Relaxed point defects in SrGeTeO6 (P312)

Each is one defect in a periodic cell, named by the atoms that it adds and removes. Nearby atoms may have rearranged, and its site needn't be the most stable one. Unless it was free, the lattice is the bulk crystal's, which may come from another functional.

Te in place of one Sr atom (Ge8O48Sr7Te9, charge +2), loosely relaxed in r2SCAN:
72
Lattice="-5.0788 -8.7968 0 -10.1576 0 0 0 0 -10.8814" pbc="T T T"
O -6.817 -8.681 -9.624
O -4.242 -7.18 -9.414
O -9.208 -7.136 -9.341
O -11.759 -6.107 -9.316
O -6.681 -5.967 -9.313
O -9.58 -4.439 -9.283
O -4.503 -4.394 -9.265
O -1.606 -2.75 -9.262
O -6.685 -2.696 -9.265
O -9.245 -1.66 -9.281
O -4.088 -1.704 -9.251
O -7.057 -0.046 -9.292
Te -12.734 -7.371 -8.254
Te -7.62 -7.278 -8.308
Ge -10.194 -5.895 -8.219
Ge -5.126 -5.833 -8.237
Te -10.157 -2.964 -8.198
Te -5.134 -2.935 -8.169
Ge -7.66 -1.471 -8.188
Ge -2.567 -1.631 -8.147
O -3.067 -0.045 -7.356
O -11.155 -7.154 -7.163
O -6.046 -7.155 -7.227
O -8.617 -6.126 -7.151
O -3.558 -6.083 -7.237
O -8.298 -0.008 -7.151
O -10.782 -4.442 -7.127
O -5.747 -4.425 -7.114
O -3.551 -2.764 -7.058
O -8.58 -2.749 -7.126
O -0.996 -1.703 -7.114
O -6.083 -1.645 -7.107
Sr -10.146 -8.764 -5.468
Sr -5.096 -8.794 -5.447
Sr -12.672 -4.427 -5.44
Sr -7.662 -4.441 -5.424
O -9.176 -7.078 -3.76
O -4.112 -7.108 -3.764
O -11.714 -6.049 -3.764
O -4.468 -4.377 -3.816
O -6.706 -2.734 -3.784
O -4.135 -1.635 -3.781
O -6.994 -0.011 -3.764
O -9.558 -4.367 -3.737
O -1.607 -2.696 -3.671
O -9.228 -1.623 -3.749
O -1.927 -0.002 -3.696
O -6.584 -6.129 -3.566
Te -12.672 -7.332 -2.69
Ge -10.159 -5.827 -2.678
Ge -4.973 -5.8 -2.715
Te -5.114 -2.915 -2.724
Ge -2.6 -1.459 -2.664
Ge -7.643 -1.449 -2.706
Te -7.671 -7.367 -2.615
Te -10.161 -2.889 -2.645
O -13.34 -8.773 -1.606
O -11.1 -7.098 -1.613
O -8.583 -6.065 -1.571
O -3.498 -6.052 -1.618
O -10.756 -4.372 -1.579
O -5.658 -4.43 -1.628
O -8.582 -2.678 -1.61
O -3.537 -2.714 -1.626
O -6.097 -1.688 -1.628
O -3.249 -0.029 -1.593
O -0.994 -1.549 -1.507
O -6.027 -7.324 -1.32
Te -5.309 -8.637 -0.003
Sr -2.572 -4.383 -0.008
Sr -7.643 -4.306 -0.027
Sr -5.165 -0.054 0

Te in place of one Sr atom (Ge8O48Sr7Te9, charge +3, atomic moments summing to 0.9 μB), loosely relaxed in r2SCAN:
72
Lattice="-5.0788 -8.7968 0 -10.1576 0 0 0 0 -10.8814" pbc="T T T"
Sr -2.566 -4.337 -10.869
O -14.363 -7.325 -9.64
O -6.807 -8.732 -9.462
O -11.729 -6.116 -9.36
O -9.183 -7.137 -9.329
O -6.657 -5.974 -9.275
O -9.558 -4.433 -9.308
O -1.575 -2.729 -9.282
O -4.045 -1.691 -9.255
O -9.191 -1.649 -9.349
O -6.978 -0.071 -9.321
O -4.5 -4.398 -9.24
O -6.627 -2.709 -9.249
Te -12.673 -7.393 -8.313
Te -7.596 -7.314 -8.284
Ge -10.154 -5.888 -8.227
Ge -5.186 -5.765 -8.162
Te -10.149 -2.962 -8.232
Ge -2.503 -1.553 -8.176
Ge -7.593 -1.475 -8.207
Te -5.064 -2.9 -8.145
O -3.566 -6.128 -7.357
O -3.072 -0.037 -7.266
O -11.156 -7.13 -7.173
O -6.026 -7.131 -7.178
O -8.553 -2.733 -7.187
O -8.28 -0.006 -7.21
O -8.597 -6.127 -7.142
O -10.751 -4.434 -7.141
O -3.472 -2.738 -7.072
O -11.087 -1.678 -7.139
O -6.042 -1.615 -7.102
O -5.693 -4.369 -7.045
Sr -12.635 -4.444 -5.456
Sr -10.155 -8.732 -5.45
Sr -7.683 -4.444 -5.438
Sr -0.001 -0.002 -5.448
O -4.458 -4.354 -3.849
O -6.675 -2.726 -3.825
O -4.109 -1.601 -3.784
O -6.958 -8.789 -3.679
O -9.166 -7.117 -3.717
O -4.133 -7.119 -3.712
O -11.725 -6.111 -3.734
O -9.565 -4.422 -3.736
O -1.601 -2.72 -3.688
O -9.225 -1.669 -3.749
O -7.095 -0.026 -3.606
O -6.595 -6.117 -3.528
Ge -10.166 -5.875 -2.655
Ge -4.971 -5.745 -2.741
Te -5.087 -2.887 -2.744
Ge -7.65 -1.558 -2.723
Ge -2.56 -1.461 -2.678
Te -7.65 -7.382 -2.578
Te -12.727 -7.3 -2.597
Te -10.161 -2.947 -2.647
O -5.659 -4.384 -1.658
O -11.139 -7.129 -1.553
O -3.512 -5.959 -1.613
O -10.752 -4.417 -1.569
O -8.571 -2.723 -1.605
O -3.525 -2.697 -1.637
O -6.111 -1.679 -1.638
O -3.185 -0.061 -1.57
O -8.59 -6.109 -1.525
O -0.943 -1.615 -1.535
O -13.537 -8.713 -1.402
O -5.957 -7.325 -1.232
Te -5.073 -8.603 -0.021
Sr -7.592 -4.34 -0.013
Sr -5.077 -0.065 0

Te in place of one Sr atom (Ge8O48Sr7Te9, charge +1, atomic moments summing to 0.7 μB), loosely relaxed in r2SCAN:
72
Lattice="-5.0788 -8.7968 0 -10.1576 0 0 0 0 -10.8814" pbc="T T T"
Sr -5.15 -0.025 -10.873
O -6.858 -8.674 -9.457
O -9.17 -7.06 -9.308
O -6.607 -5.94 -9.26
O -9.549 -4.367 -9.277
O -6.645 -2.654 -9.268
O -1.582 -2.692 -9.281
O -9.203 -1.568 -9.283
O -4.071 -1.631 -9.27
O -12.075 -8.753 -9.226
O -4.109 -7.055 -9.215
O -11.714 -6.026 -9.236
O -4.434 -4.35 -9.219
Te -7.585 -7.224 -8.248
Ge -10.155 -5.82 -8.185
Te -10.144 -2.887 -8.21
Te -5.077 -2.879 -8.168
Ge -2.53 -1.494 -8.198
Ge -7.614 -1.406 -8.186
Te -12.682 -7.289 -8.144
Ge -5.048 -5.792 -8.148
O -8.168 -8.767 -7.276
O -0.961 -1.598 -7.155
O -13.295 -8.769 -7.074
O -11.086 -7.075 -7.084
O -6.034 -7.072 -7.125
O -8.582 -6.031 -7.128
O -3.507 -6.03 -7.059
O -10.749 -4.351 -7.112
O -5.686 -4.351 -7.079
O -8.559 -2.684 -7.143
O -3.491 -2.668 -7.08
O -6.047 -1.612 -7.104
Sr -10.164 -8.794 -5.46
Sr -5.098 -8.795 -5.452
Sr -12.695 -4.41 -5.451
Sr -7.637 -4.412 -5.443
O -9.239 -7.159 -3.775
O -11.777 -6.119 -3.782
O -9.588 -4.466 -3.815
O -4.525 -4.456 -3.815
O -6.721 -2.771 -3.793
O -1.624 -2.76 -3.837
O -9.225 -1.704 -3.819
O -4.169 -1.714 -3.815
O -1.986 -0.053 -3.779
O -4.182 -7.181 -3.742
O -7.039 -0.058 -3.749
O -6.656 -6.156 -3.63
Te -10.2 -2.979 -2.752
Te -12.737 -7.378 -2.685
Te -7.706 -7.428 -2.658
Ge -10.205 -5.903 -2.713
Ge -5.062 -5.878 -2.699
Te -5.14 -2.979 -2.728
Ge -7.679 -1.516 -2.71
Ge -2.601 -1.543 -2.749
O -10.803 -4.45 -1.659
O -8.627 -2.775 -1.671
O -3.544 -2.797 -1.677
O -1.039 -1.725 -1.68
O -11.158 -7.156 -1.618
O -8.636 -6.134 -1.597
O -3.549 -6.096 -1.615
O -5.716 -4.476 -1.628
O -6.117 -1.734 -1.626
O -8.337 -0.056 -1.613
O -3.251 -0.117 -1.641
O -6.086 -7.331 -1.448
Te -5.316 -8.662 -0.01
Sr -2.548 -4.402 -0.006
Sr -7.645 -4.34 -0.02

Te in place of one Ge atom (Ge7O48Sr8Te9, charge +2), loosely relaxed in r2SCAN:
72
Lattice="-5.0788 -8.7968 0 -10.1576 0 0 0 0 -10.8814" pbc="T T T"
O -9.239 -7.121 -9.258
O -4.086 -1.637 -9.253
O -6.991 -0.046 -9.256
O -6.993 -8.791 -9.221
O -14.27 -7.134 -9.24
O -11.745 -6.064 -9.222
O -6.66 -6.071 -9.247
O -9.553 -4.41 -9.244
O -4.464 -4.395 -9.246
O -6.657 -2.745 -9.226
O -1.583 -2.72 -9.243
O -9.183 -1.668 -9.238
Te -12.598 -7.392 -8.162
Te -7.716 -7.386 -8.163
Te -5.083 -5.863 -8.163
Ge -10.155 -5.833 -8.164
Te -10.159 -2.936 -8.162
Te -5.085 -2.825 -8.164
Ge -7.645 -1.484 -8.162
Ge -2.51 -1.484 -8.162
O -13.32 -8.792 -7.099
O -11.075 -7.121 -7.071
O -6.046 -7.134 -7.081
O -13.655 -6.07 -7.085
O -8.568 -6.06 -7.103
O -10.765 -4.413 -7.084
O -5.694 -4.395 -7.08
O -8.576 -2.72 -7.084
O -3.505 -2.746 -7.107
O -0.976 -1.672 -7.081
O -6.073 -1.638 -7.068
O -3.167 -0.044 -7.07
Sr -12.65 -4.359 -5.362
Sr -7.678 -4.378 -5.362
Sr -10.148 -0.064 -5.36
Sr -5.08 -0.002 -5.355
O -9.196 -7.109 -3.803
O -4.127 -7.118 -3.802
O -11.723 -6.07 -3.802
O -6.644 -6.063 -3.802
O -9.577 -4.412 -3.806
O -4.472 -4.414 -3.803
O -6.66 -2.716 -3.804
O -1.573 -2.699 -3.807
O -9.171 -1.688 -3.803
O -4.101 -1.68 -3.8
O -7.024 -0.011 -3.803
O -1.94 -0.012 -3.803
Te -12.703 -7.329 -2.723
Te -7.614 -7.329 -2.723
Ge -10.16 -5.873 -2.723
Ge -5.082 -5.866 -2.722
Te -10.16 -2.933 -2.722
Te -5.082 -2.941 -2.722
Ge -7.612 -1.463 -2.722
Ge -2.547 -1.465 -2.722
O -11.122 -7.111 -1.644
O -6.033 -7.121 -1.643
O -8.599 -6.073 -1.643
O -3.519 -6.066 -1.642
O -10.742 -4.412 -1.639
O -5.689 -4.415 -1.641
O -8.586 -2.7 -1.641
O -3.5 -2.719 -1.643
O -6.061 -1.681 -1.642
O -0.991 -1.69 -1.638
O -8.221 -0.012 -1.641
O -3.136 -0.012 -1.643
Sr -12.638 -4.378 -0.085
Sr -7.667 -4.36 -0.083
Sr -10.17 -0.063 -0.083
Sr -5.081 -0.002 -0.09

Ge in place of one O atom (Ge9O47Sr8Te8, charge +2), loosely relaxed in r2SCAN:
72
Lattice="-5.0788 -8.7968 0 -10.1576 0 0 0 0 -10.8814" pbc="T T T"
Sr -5.182 -8.784 -10.854
Sr -7.641 -4.51 -10.852
Sr -10.081 -8.647 -10.828
O -14.127 -7.023 -9.426
O -4.486 -4.221 -9.411
O -6.494 -6.152 -9.326
O -11.598 -6.114 -9.261
O -1.695 -2.775 -9.288
O -9.287 -1.655 -9.289
O -9.531 -4.413 -9.244
O -6.794 -2.75 -9.229
O -4.243 -1.584 -9.225
O -1.947 -0.082 -9.191
O -7.002 -0.041 -9.243
O -9.031 -7.105 -9.103
Ge -4.949 -5.717 -8.53
Te -12.646 -7.325 -8.211
Te -10.261 -2.955 -8.248
Te -5.193 -2.867 -8.191
Ge -2.652 -1.476 -8.188
Ge -7.737 -1.445 -8.208
Ge -10.059 -5.9 -8.104
Te -7.482 -7.383 -7.931
O -13.442 -8.734 -7.176
O -3.605 -6.015 -7.198
O -5.738 -4.505 -7.204
O -10.76 -4.432 -7.118
O -3.622 -2.783 -7.125
O -8.752 -2.581 -7.082
O -1.134 -1.814 -7.085
O -6.214 -1.712 -7.051
O -11.159 -7.115 -7.041
O -3.241 -0.132 -7.025
O -8.622 -6.033 -6.926
Sr -12.503 -4.199 -5.499
Sr -7.893 -4.155 -5.497
Sr -10.135 -0.478 -5.454
Sr -5.112 -0.041 -5.483
Ge -5.176 -5.98 -5.335
O -4.511 -4.572 -3.932
O -11.606 -2.653 -3.855
O -4.018 -1.751 -3.905
O -7.055 -0.05 -3.854
O -6.975 -8.79 -3.837
O -9.254 -7.166 -3.832
O -4.253 -7.171 -3.848
O -11.808 -6.073 -3.829
O -6.67 -6.006 -3.796
O -9.602 -4.467 -3.796
O -6.609 -2.749 -3.828
O -9.07 -1.825 -3.813
Te -12.726 -7.388 -2.774
Te -7.688 -7.376 -2.76
Ge -10.214 -5.91 -2.753
Te -5.035 -2.919 -2.779
Ge -2.479 -1.496 -2.772
Te -10.103 -2.98 -2.67
Ge -7.569 -1.506 -2.7
Ge -5.129 -5.893 -2.571
O -3.408 -2.844 -1.779
O -11.168 -7.152 -1.688
O -8.651 -6.135 -1.666
O -3.547 -6.137 -1.671
O -5.646 -4.376 -1.669
O -11.095 -1.687 -1.656
O -5.961 -1.631 -1.702
O -8.285 -0.053 -1.705
O -3.159 -0.085 -1.705
O -6.128 -7.122 -1.636
O -10.763 -4.449 -1.638
O -8.507 -2.78 -1.621
Sr -12.638 -4.479 -0.03

Ge in place of one O atom (Ge9O47Sr8Te8, charge +4), loosely relaxed in r2SCAN:
72
Lattice="-5.0788 -8.7968 0 -10.1576 0 0 0 0 -10.8814" pbc="T T T"
O -9.308 -7.097 -9.375
O -12.14 -8.772 -9.26
O -9.554 -4.422 -9.295
O -4.505 -4.241 -9.345
O -1.62 -2.735 -9.309
O -9.205 -1.659 -9.309
O -1.956 -0.013 -9.29
O -4.135 -7.042 -9.241
O -11.792 -6.004 -9.224
O -6.704 -2.672 -9.242
O -4.154 -1.533 -9.195
O -6.566 -6.17 -8.944
Te -7.829 -7.408 -8.303
Ge -4.908 -5.651 -8.307
Te -10.172 -2.927 -8.269
Te -12.704 -7.319 -8.161
Ge -10.229 -5.823 -8.205
Te -5.139 -2.811 -8.152
Ge -2.547 -1.512 -8.211
Ge -7.678 -1.414 -8.193
O -8.609 -6.121 -7.151
O -1.022 -1.719 -7.156
O -13.402 -8.751 -7.113
O -11.113 -7.109 -7.113
O -3.544 -5.999 -7.074
O -10.695 -4.386 -7.107
O -5.679 -4.394 -7.113
O -3.536 -2.69 -7.104
O -8.655 -2.622 -7.119
O -6.135 -1.609 -7.066
O -8.086 -8.776 -7.039
Sr -10.154 -8.794 -5.451
Sr -7.92 -4.251 -5.504
Sr -12.496 -4.244 -5.467
Sr -10.129 -0.466 -5.401
Ge -5.229 -6.063 -5.12
O -4.494 -4.665 -3.929
O -6.614 -2.834 -3.877
O -11.614 -2.623 -3.884
O -4.031 -1.779 -3.949
O -7.058 -0.078 -3.892
O -6.987 -8.766 -3.808
O -4.292 -7.206 -3.79
O -9.223 -7.129 -3.826
O -11.817 -6.104 -3.832
O -9.649 -4.475 -3.816
O -9.072 -1.866 -3.841
O -6.639 -6.01 -3.704
Te -12.693 -7.425 -2.775
Te -5.031 -2.973 -2.84
Ge -7.572 -1.56 -2.768
Ge -2.498 -1.493 -2.787
Te -7.707 -7.387 -2.694
Ge -10.213 -5.905 -2.738
Te -10.134 -2.99 -2.682
Ge -5.115 -5.945 -2.442
O -3.423 -2.851 -1.822
O -5.986 -1.711 -1.767
O -11.134 -7.186 -1.705
O -11.112 -1.69 -1.664
O -8.226 -0.105 -1.722
O -3.215 -0.109 -1.699
O -13.678 -6.219 -1.611
O -8.644 -6.099 -1.647
O -10.797 -4.454 -1.648
O -5.599 -4.388 -1.639
O -8.53 -2.793 -1.646
O -6.157 -7.143 -1.533
Sr -12.684 -4.404 -0.067
Sr -5.192 -0.074 -0.084
Sr -7.608 -4.402 -0.012
Sr -10.101 -0.04 -0.037

Ge in place of one O atom (Ge9O47Sr8Te8, charge +6), loosely relaxed in r2SCAN:
72
Lattice="-5.0788 -8.7968 0 -10.1576 0 0 0 0 -10.8814" pbc="T T T"
O -6.986 -8.735 -9.354
O -9.427 -7.151 -9.413
O -9.668 -4.496 -9.401
O -1.596 -2.709 -9.36
O -4.029 -1.503 -9.369
O -6.608 -2.613 -9.309
O -9.16 -1.704 -9.339
O -12.165 -8.777 -9.14
O -11.99 -6.022 -9.066
O -6.657 -6.077 -9.032
O -4.261 -7.186 -8.874
O -4.6 -4.36 -8.863
Te -7.888 -7.364 -8.398
Te -10.148 -2.988 -8.33
Te -5.033 -2.609 -8.272
Ge -2.417 -1.433 -8.278
Ge -10.308 -5.856 -8.227
Ge -7.698 -1.474 -8.165
Te -12.73 -7.399 -7.954
Ge -5.113 -5.857 -8.033
O -8.703 -6.13 -7.23
O -10.707 -4.398 -7.152
O -8.583 -2.796 -7.211
O -11.102 -1.739 -7.202
O -8.049 -8.757 -7.132
O -3.513 -2.578 -7.147
O -11.12 -7.124 -7.021
O -6.114 -1.722 -7.029
O -8.286 -0.084 -6.957
O -3.647 -6.051 -6.662
O -6.054 -5.773 -6.466
Sr -7.98 -4.403 -5.455
Sr -12.343 -4.093 -5.451
Sr -10.036 -8.775 -5.442
Sr -10.261 -0.455 -5.373
Ge -4.868 -5.918 -5.126
O -4.339 -4.546 -4.079
O -4.224 -7.2 -3.988
O -9.168 -6.961 -3.936
O -11.787 -6.054 -3.907
O -9.74 -4.341 -3.859
O -6.62 -2.856 -3.904
O -1.459 -2.481 -3.867
O -4.039 -1.732 -3.943
O -6.953 -0.072 -3.925
O -7.05 -8.726 -3.842
O -6.428 -6.023 -3.849
O -9.081 -1.77 -3.838
Te -12.609 -7.401 -2.867
Te -5.031 -2.948 -2.875
Te -7.713 -7.331 -2.757
Ge -10.199 -5.793 -2.792
Ge -7.558 -1.538 -2.816
Te -10.156 -2.876 -2.664
Ge -2.537 -1.427 -2.749
Ge -5.132 -5.974 -2.454
O -11.083 -7.1 -1.767
O -8.58 -5.965 -1.761
O -3.438 -2.825 -1.827
O -6.003 -1.732 -1.78
O -8.168 -0.037 -1.781
O -13.664 -6.213 -1.729
O -10.793 -4.379 -1.659
O -5.57 -4.399 -1.706
O -3.297 -0.01 -1.746
O -6.165 -7.161 -1.581
O -8.549 -2.702 -1.644
O -0.994 -1.603 -1.628
Sr -5.312 -0.031 -0.157
Sr -12.665 -4.416 -0.081
Sr -7.648 -4.342 -0.062
Sr -10.032 -0.027 -0.054

Ge in place of one O atom (Ge9O47Sr8Te8, charge -2), loosely relaxed in r2SCAN:
72
Lattice="-5.0788 -8.7968 0 -10.1576 0 0 0 0 -10.8814" pbc="T T T"
Sr -5.272 -8.721 -10.858
Sr -7.609 -4.424 -10.848
Sr -4.927 -0.037 -10.772
O -6.561 -6.513 -9.988
O -4.67 -4.423 -9.965
O -14.019 -7.144 -9.446
O -2.253 -0.224 -9.422
O -6.932 -2.688 -9.253
O -11.988 -8.788 -9.194
O -9.185 -7.01 -9.242
O -11.631 -5.995 -9.192
O -9.563 -4.302 -9.216
O -1.722 -2.814 -9.203
O -4.33 -1.782 -9.172
O -9.352 -1.531 -9.218
Ge -5.161 -5.854 -9.039
Te -7.599 -7.417 -8.229
Te -12.58 -7.288 -8.153
Te -10.275 -2.858 -8.168
Ge -2.761 -1.521 -8.174
Ge -7.703 -1.418 -8.191
Ge -10.075 -5.785 -8.088
Te -5.263 -3.082 -8.069
O -13.365 -8.714 -7.129
O -10.987 -7.146 -7.078
O -8.53 -5.894 -7.094
O -1.115 -1.579 -7.137
O -3.339 -0.038 -7.141
O -13.394 -6.019 -7.006
O -10.793 -4.34 -7.04
O -3.561 -2.676 -6.988
O -8.759 -2.545 -7.023
O -6.245 -1.709 -7.017
Ge -5.169 -6.207 -6.567
O -5.428 -4.537 -6.035
Sr -5.1 -0.141 -5.485
Sr -2.605 -4.277 -5.435
Sr -7.738 -4.195 -5.432
Sr -10.086 -0.291 -5.413
O -1.929 -0.039 -3.852
O -14.278 -7.157 -3.822
O -9.242 -7.183 -3.819
O -11.75 -6.074 -3.756
O -6.686 -6.02 -3.836
O -9.566 -4.458 -3.765
O -11.678 -2.71 -3.784
O -9.105 -1.776 -3.773
O -4.07 -1.709 -3.759
O -7.006 -0.045 -3.764
O -6.601 -2.707 -3.743
O -4.29 -4.42 -3.619
Te -7.62 -7.337 -2.796
Ge -5.087 -5.88 -2.753
Te -12.721 -7.367 -2.697
Ge -10.177 -5.928 -2.714
Te -10.125 -2.982 -2.671
Ge -2.508 -1.473 -2.711
Te -5.04 -2.959 -2.646
Ge -7.573 -1.495 -2.649
O -6.011 -7.192 -1.78
O -8.598 -6.105 -1.676
O -5.78 -4.445 -1.696
O -3.104 -0.011 -1.673
O -11.126 -7.171 -1.617
O -3.554 -6.135 -1.617
O -10.75 -4.448 -1.614
O -8.543 -2.774 -1.604
O -3.453 -2.7 -1.579
O -11.091 -1.681 -1.634
O -6.012 -1.67 -1.577
O -8.273 -0.06 -1.634
Sr -12.641 -4.468 0

Ge in place of one O atom (Ge9O47Sr8Te8, charge +3, atomic moments summing to 0.8 μB), loosely relaxed in r2SCAN:
72
Lattice="-5.0788 -8.7968 0 -10.1576 0 0 0 0 -10.8814" pbc="T T T"
Sr -7.634 -4.448 -10.875
O -4.482 -4.233 -9.378
O -14.224 -7.048 -9.322
O -9.545 -4.425 -9.271
O -1.652 -2.754 -9.297
O -9.24 -1.667 -9.302
O -9.149 -7.115 -9.204
O -11.693 -6.066 -9.241
O -6.543 -6.109 -9.188
O -6.745 -2.716 -9.234
O -4.191 -1.574 -9.218
O -1.939 -0.053 -9.231
O -7.031 -0.008 -9.246
Ge -4.938 -5.683 -8.427
Te -10.212 -2.946 -8.256
Te -12.678 -7.322 -8.179
Ge -10.134 -5.875 -8.155
Te -5.159 -2.845 -8.174
Ge -2.599 -1.497 -8.198
Ge -7.704 -1.434 -8.2
Te -7.629 -7.385 -8.096
O -5.712 -4.456 -7.157
O -13.419 -8.748 -7.14
O -11.142 -7.106 -7.064
O -3.59 -6.012 -7.129
O -10.719 -4.414 -7.111
O -3.575 -2.751 -7.116
O -8.699 -2.605 -7.1
O -1.074 -1.769 -7.12
O -6.169 -1.666 -7.06
O -8.608 -6.06 -7.021
O -3.169 -0.091 -7.034
Sr -12.488 -4.23 -5.489
Sr -7.909 -4.192 -5.496
Sr -5.103 -0.018 -5.467
Sr -10.13 -0.476 -5.427
Ge -5.205 -6.018 -5.215
O -4.502 -4.615 -3.931
O -11.612 -2.632 -3.879
O -4.03 -1.76 -3.927
O -7.059 -0.063 -3.871
O -6.982 -8.772 -3.831
O -4.275 -7.186 -3.815
O -9.239 -7.143 -3.838
O -11.815 -6.088 -3.832
O -9.633 -4.468 -3.815
O -6.615 -2.789 -3.846
O -9.069 -1.844 -3.83
O -6.656 -6 -3.749
Te -12.71 -7.405 -2.773
Ge -10.214 -5.907 -2.752
Te -5.036 -2.94 -2.806
Ge -2.491 -1.49 -2.789
Te -7.699 -7.377 -2.734
Te -10.122 -2.982 -2.685
Ge -7.572 -1.531 -2.729
Ge -5.124 -5.919 -2.502
O -3.413 -2.848 -1.808
O -11.15 -7.169 -1.699
O -8.647 -6.111 -1.665
O -10.78 -4.45 -1.651
O -5.622 -4.379 -1.651
O -11.108 -1.687 -1.669
O -5.974 -1.664 -1.728
O -8.261 -0.075 -1.712
O -3.19 -0.094 -1.711
O -6.145 -7.134 -1.586
O -13.69 -6.175 -1.637
O -8.525 -2.782 -1.634
Sr -10.166 -8.753 -0.01
Sr -12.653 -4.434 -0.047
Sr -0.021 -0.028 -0.007

Ge in place of one O atom (Ge9O47Sr8Te8, charge +5, atomic moments summing to 0.8 μB), loosely relaxed in r2SCAN:
72
Lattice="-5.0788 -8.7968 0 -10.1576 0 0 0 0 -10.8814" pbc="T T T"
O -7.082 -8.791 -9.369
O -9.441 -7.155 -9.39
O -9.637 -4.466 -9.393
O -1.599 -2.718 -9.341
O -6.635 -2.595 -9.269
O -9.166 -1.668 -9.343
O -12.195 -8.724 -9.193
O -4.113 -1.62 -9.2
O -6.68 -6.116 -9.078
O -11.98 -5.985 -9.082
O -4.533 -4.439 -9.068
O -4.267 -7.201 -8.896
Te -7.891 -7.391 -8.384
Te -10.136 -2.947 -8.329
Ge -10.299 -5.828 -8.239
Ge -2.489 -1.49 -8.229
Ge -7.668 -1.433 -8.182
Ge -5.111 -5.831 -8.126
Te -5.108 -2.771 -8.062
Te -12.733 -7.368 -7.987
O -8.699 -6.124 -7.238
O -10.677 -4.373 -7.152
O -8.581 -2.739 -7.196
O -11.098 -1.712 -7.21
O -8.018 -8.739 -7.079
O -6.129 -1.479 -7.058
O -11.134 -7.082 -7.029
O -3.451 -2.59 -7.02
O -8.322 -0.019 -6.982
O -3.622 -5.974 -6.696
O -6.05 -5.905 -6.525
Sr -10.041 -8.747 -5.46
Sr -7.971 -4.407 -5.487
Sr -12.312 -4.123 -5.453
Sr -10.258 -0.449 -5.398
Ge -4.836 -5.938 -5.203
O -4.363 -4.571 -4.099
O -4.207 -7.186 -4.021
O -9.164 -6.975 -3.913
O -11.759 -6.07 -3.88
O -6.442 -6.039 -3.892
O -6.628 -2.845 -3.919
O -1.471 -2.509 -3.853
O -4.048 -1.712 -3.938
O -6.956 -0.078 -3.914
O -7.038 -8.738 -3.839
O -9.715 -4.36 -3.84
O -9.101 -1.775 -3.835
Te -5.042 -2.932 -2.884
Te -12.59 -7.411 -2.84
Te -7.69 -7.325 -2.76
Ge -10.182 -5.812 -2.755
Ge -7.576 -1.538 -2.817
Te -10.16 -2.896 -2.657
Ge -2.534 -1.426 -2.749
Ge -5.107 -5.957 -2.537
O -13.655 -6.196 -1.757
O -5.573 -4.401 -1.75
O -3.455 -2.809 -1.822
O -6.019 -1.728 -1.782
O -8.207 -0.041 -1.785
O -11.064 -7.142 -1.736
O -8.555 -5.967 -1.744
O -3.264 -0.004 -1.733
O -6.122 -7.147 -1.624
O -10.805 -4.395 -1.647
O -8.548 -2.717 -1.647
O -0.993 -1.617 -1.623
Sr -5.25 -0.135 -0.073
Sr -2.565 -4.384 -0.042
Sr -7.591 -4.306 -0.024
Sr -10.077 -0.012 -0.029

Ge in place of one O atom (Ge9O47Sr8Te8, charge -1, atomic moments summing to 0.9 μB), loosely relaxed in r2SCAN:
72
Lattice="-5.0788 -8.7968 0 -10.1576 0 0 0 0 -10.8814" pbc="T T T"
Sr -7.643 -4.437 -10.863
Sr -4.938 -0.011 -10.804
O -6.539 -6.481 -9.994
O -4.634 -4.373 -9.663
O -13.976 -7.13 -9.501
O -2.227 -0.21 -9.418
O -9.184 -7.014 -9.242
O -11.62 -5.995 -9.197
O -9.543 -4.307 -9.206
O -6.902 -2.76 -9.167
O -1.691 -2.807 -9.222
O -4.313 -1.763 -9.182
O -9.304 -1.547 -9.226
O -6.894 -0.013 -9.175
Ge -5.151 -5.957 -9.002
Te -7.626 -7.429 -8.208
Te -12.566 -7.287 -8.159
Te -10.251 -2.855 -8.172
Ge -2.723 -1.521 -8.197
Ge -7.696 -1.418 -8.162
Ge -10.071 -5.783 -8.091
Te -5.228 -3.037 -8.053
O -13.382 -8.694 -7.137
O -10.994 -7.134 -7.073
O -8.546 -5.922 -7.073
O -1.102 -1.582 -7.144
O -3.339 -0.07 -7.143
O -13.397 -6 -7.021
O -10.772 -4.333 -7.042
O -3.536 -2.725 -7.034
O -8.747 -2.534 -7.005
O -6.21 -1.681 -7.005
Ge -5.158 -6.192 -6.597
O -5.527 -4.425 -6.336
Sr -5.095 -0.086 -5.451
Sr -2.52 -4.3 -5.413
Sr -7.8 -4.212 -5.411
Sr -10.089 -0.291 -5.385
O -1.943 -0.032 -3.86
O -14.286 -7.164 -3.823
O -9.246 -7.166 -3.811
O -11.753 -6.084 -3.755
O -6.697 -6.006 -3.829
O -9.593 -4.458 -3.751
O -11.681 -2.703 -3.788
O -9.117 -1.783 -3.764
O -4.082 -1.711 -3.776
O -7.017 -0.052 -3.763
O -4.385 -4.43 -3.724
O -6.629 -2.73 -3.737
Te -7.627 -7.336 -2.791
Ge -5.092 -5.885 -2.761
Te -12.73 -7.372 -2.698
Ge -10.188 -5.927 -2.696
Te -10.139 -2.979 -2.656
Te -5.05 -2.966 -2.67
Ge -2.52 -1.474 -2.724
Ge -7.584 -1.498 -2.645
O -6.016 -7.191 -1.78
O -8.606 -6.112 -1.662
O -5.716 -4.448 -1.651
O -3.114 -0.018 -1.679
O -11.139 -7.171 -1.614
O -3.552 -6.11 -1.638
O -10.761 -4.448 -1.594
O -8.557 -2.767 -1.589
O -3.454 -2.732 -1.617
O -11.113 -1.683 -1.629
O -6.015 -1.68 -1.587
O -8.278 -0.058 -1.627
Sr -5.267 -8.751 -0.002
Sr -12.665 -4.463 -0.002
